Relaxed point defects in AlScCo2 (Fm-3m)

Each is one defect in a periodic cell, named by the atoms that it adds and removes. Nearby atoms may have rearranged, and its site needn't be the most stable one. Unless it was free, the lattice is the bulk crystal's, which may come from another functional.

One Sc vacancy (Al16Co32Sc15, net moment 1.6 μB), relaxed in r2SCAN:
63
Lattice="5.9659 -5.9659 5.911 5.9659 5.9659 5.911 -5.9659 5.9659 5.911" pbc="T T T"
Co 1.486 -1.485 1.474
Sc 0.002 0.005 2.97
Al 2.974 -0.037 2.951
Al -0.039 2.943 3
Sc -2.98 2.985 2.957
Co 4.33 1.636 4.306
Co 4.478 -1.488 4.436
Co 1.574 1.58 4.357
Co 1.597 4.368 4.391
Co 4.386 4.392 4.357
Co 4.507 -4.44 4.471
Al 5.886 0.08 5.833
Al 5.976 -5.938 5.921
Al 2.988 -2.983 5.906
Sc 2.958 0.02 5.891
Sc -0.001 2.974 5.913
Al 2.976 2.99 5.943
Sc 5.946 3.008 5.891
Sc 2.992 5.967 5.913
Co 4.499 -4.451 7.385
Co 1.485 -1.486 7.385
Co 4.432 -1.471 7.372
Co 1.481 1.488 7.393
Co 4.482 1.484 7.39
Co 7.437 1.534 7.372
Co -1.492 4.474 7.384
Co 1.482 4.484 7.381
Co 4.478 4.485 7.393
Co -4.377 7.527 7.482
Sc 6.048 -0.082 8.788
Sc -0.022 5.988 8.843
Al 2.987 0.006 8.866
Al 8.989 0.039 8.911
Al -0.011 2.981 8.871
Sc 2.98 2.986 8.86
Al 5.96 2.978 8.866
Sc 8.947 2.98 8.868
Al 2.985 5.976 8.871
Co 1.494 -1.485 10.347
Co 4.493 -1.487 10.326
Co 4.511 1.455 10.303
Co 7.453 1.473 10.326
Co 1.475 4.491 10.281
Co 7.451 4.472 10.347
Co 1.488 7.454 10.347
Co 1.486 1.512 10.356
Co 4.454 4.48 10.356
Co 4.44 7.425 10.382
Sc 2.992 -0.002 11.817
Al 5.972 -0.006 11.799
Al 3.022 2.944 11.768
Sc 5.968 2.974 11.817
Al 5.938 5.956 11.832
Al 2.983 8.944 11.817
Sc 0.069 3.076 11.881
Sc 2.89 5.897 11.881
Co 7.458 1.492 13.295
Co 4.451 7.433 13.296
Co 4.383 1.583 13.371
Co 4.405 4.377 13.393
Co 2.927 3.039 14.646
Al 6.003 2.992 14.773
Sc 5.961 5.964 14.792

One Co vacancy (Al16Co31Sc16, net moment 0.1 μB), relaxed in r2SCAN:
63
Lattice="5.9659 -5.9659 5.911 5.9659 5.9659 5.911 -5.9659 5.9659 5.911" pbc="T T T"
Sc 0.087 0.087 2.884
Sc 2.896 2.896 2.884
Co 1.489 -1.473 4.417
Co -1.473 1.489 4.417
Co 4.456 1.494 4.417
Co 1.494 4.456 4.417
Co 4.517 -1.534 4.479
Co 1.491 1.491 4.487
Co -1.534 4.517 4.479
Al 5.889 5.889 5.836
Al 2.995 -2.978 5.907
Sc 2.99 -0.007 5.929
Al 5.961 -0.012 5.907
Al -2.978 2.995 5.907
Sc -0.007 2.99 5.929
Al 2.99 2.99 5.898
Sc 5.958 2.968 5.903
Al -0.012 5.961 5.907
Sc 2.968 5.958 5.903
Co 1.491 -1.492 7.389
Co 4.494 -1.511 7.385
Co 7.457 -1.453 7.389
Co -1.492 1.491 7.389
Co 1.491 1.491 7.389
Co 4.475 1.491 7.389
Co 7.457 1.491 7.389
Co 7.457 4.436 7.389
Co -1.511 4.494 7.385
Co 1.491 4.475 7.389
Co 4.494 4.494 7.392
Co -1.453 7.457 7.389
Co 1.491 7.457 7.389
Co 4.436 7.457 7.389
Sc 2.99 2.99 8.848
Al 5.889 -2.906 8.941
Al 2.99 -0.007 8.879
Sc 5.958 0.015 8.875
Al 8.954 -0.012 8.871
Al -0.007 2.99 8.879
Al 5.961 2.995 8.871
Sc 8.957 2.968 8.875
Al -2.906 5.889 8.941
Sc 0.015 5.958 8.875
Al 2.995 5.961 8.871
Al -0.012 8.954 8.871
Sc 2.968 8.957 8.875
Co 1.491 1.491 10.291
Co 7.457 1.491 10.344
Co 4.517 4.517 10.298
Co 1.491 7.457 10.344
Co 1.494 -1.473 10.361
Co -1.473 1.494 10.361
Co 4.456 1.489 10.361
Co 1.489 4.456 10.361
Al 3.06 3.06 11.747
Sc 5.981 2.991 11.814
Sc 2.991 5.981 11.814
Al 5.959 5.959 11.809
Sc 2.896 0.087 11.894
Sc 0.087 2.896 11.894
Co 4.455 4.455 13.303
Sc 5.959 5.959 14.759
Co 4.431 4.431 16.209

One Al vacancy (Al15Co32Sc16, net moment 4.2 μB), relaxed in r2SCAN:
63
Lattice="5.9659 -5.9659 5.911 5.9659 5.9659 5.911 -5.9659 5.9659 5.911" pbc="T T T"
Co 1.511 1.511 1.501
Sc 2.977 -2.969 2.969
Sc 0.018 0.019 2.992
Al 2.984 0.014 2.969
Sc -2.969 2.978 2.969
Al 0.014 2.984 2.969
Sc 3.068 3.068 3.053
Co 1.495 -1.49 4.445
Co 4.477 -1.491 4.437
Co -1.49 1.495 4.445
Co 1.507 1.507 4.444
Co 4.474 1.452 4.434
Co -1.492 4.477 4.437
Co 1.452 4.474 4.434
Al 0.004 0.004 5.93
Sc 2.981 -0.013 5.925
Al 5.967 0.021 5.915
Sc -0.014 2.981 5.925
Al 0.021 5.968 5.915
Al 2.904 2.904 5.978
Co 7.41 1.551 7.345
Co 1.551 7.41 7.345
Co 4.475 -1.493 7.399
Co 7.471 -1.496 7.406
Co 1.447 1.447 7.446
Co 4.48 1.521 7.378
Co -1.493 4.475 7.399
Co 1.52 4.48 7.378
Co 4.52 4.52 7.419
Co 7.418 4.51 7.352
Co 4.509 7.418 7.352
Co -1.496 7.471 7.406
Al 8.867 0.067 8.795
Al 0.067 8.867 8.795
Al 2.981 0.007 8.869
Sc 5.953 0.012 8.862
Al 0.006 2.981 8.869
Sc 2.98 2.98 8.899
Al 5.975 2.986 8.865
Sc 0.012 5.953 8.862
Al 2.985 5.976 8.865
Co 4.478 1.496 10.347
Co 1.496 4.478 10.347
Co 4.478 4.478 10.35
Co 1.499 -1.433 10.392
Co 1.435 1.435 10.379
Co -1.433 1.499 10.392
Co 7.482 1.472 10.352
Co 1.472 7.482 10.352
Sc 9.062 -0.107 11.712
Sc -0.107 9.062 11.712
Co 0.04 0.041 11.842
Sc 3.014 0.016 11.833
Sc 0.016 3.014 11.833
Al 2.987 2.987 11.834
Sc 5.977 2.973 11.808
Al 8.948 2.976 11.826
Sc 2.973 5.977 11.808
Al 2.976 8.949 11.826
Co 4.467 4.467 13.256
Co 7.444 4.475 13.324
Co 4.475 7.444 13.324
Sc 5.859 5.859 14.857
